Relaxed crystal structures

Ag2CrF6 (C2/m), relaxed in r2SCAN+U:
{"group": "C2/m", "cell": {"a": 5.309, "b": 9.739, "c": 4.797, "beta": 94.25}, "sites": [["Ag", "4g", 0, 0.3208, 0], ["Cr", "2c", 0, 0, 0.5], ["F", "4i", 0.2905, 0, 0.7479], ["F", "8j", 0.1407, 0.1334, 0.2935]]}

Cr2F9 (P1), relaxed in r2SCAN+U:
{"group": "P1", "cell": {"a": 4.819, "b": 4.852, "c": 6.917, "alpha": 76.29, "beta": 84.39, "gamma": 60.28}, "sites": [["Cr", "1a", 0, 0, 0], ["Cr", "1a", 0.3466, 0.2057, 0.3614], ["F", "1a", 0.022, 0.2077, 0.4814], ["F", "1a", 0.0614, 0.6019, 0.1807], ["F", "1a", 0.2837, 0.9728, 0.184], ["F", "1a", 0.3047, 0.7732, 0.8579], ["F", "1a", 0.3824, 0.4324, 0.5044], ["F", "1a", 0.6442, 0.8473, 0.4846], ["F", "1a", 0.6549, 0.2337, 0.1773], ["F", "1a", 0.7123, 0.9966, 0.8804], ["F", "1a", 0.974, 0.3583, 0.8753]]}

Cr2F9 (P1), relaxed in r2SCANh:
{"group": "P1", "cell": {"a": 4.825, "b": 4.877, "c": 6.943, "alpha": 75.41, "beta": 84.07, "gamma": 60.86}, "sites": [["Cr", "1a", 0, 0, 0], ["Cr", "1a", 0.3408, 0.1984, 0.3634], ["F", "1a", 0.0223, 0.1985, 0.4886], ["F", "1a", 0.073, 0.5722, 0.1891], ["F", "1a", 0.2661, 0.9774, 0.1961], ["F", "1a", 0.3036, 0.779, 0.8621], ["F", "1a", 0.3794, 0.4129, 0.5063], ["F", "1a", 0.6297, 0.8409, 0.4811], ["F", "1a", 0.6507, 0.2259, 0.1904], ["F", "1a", 0.6991, 0.9929, 0.9001], ["F", "1a", 0.9641, 0.3614, 0.8674]]}

CaCrF7 (Imma), relaxed in r2SCAN+U:
{"group": "Imma", "cell": {"a": 8.095, "b": 11.833, "c": 6.216}, "sites": [["Cr", "4a", 0, 0, 0], ["Ca", "4c", 0.25, 0.25, 0.25], ["F", "4e", 0, 0.25, 0.366], ["F", "8h", 0, 0.9844, 0.2731], ["F", "16j", 0.1577, 0.1068, 0.0226]]}
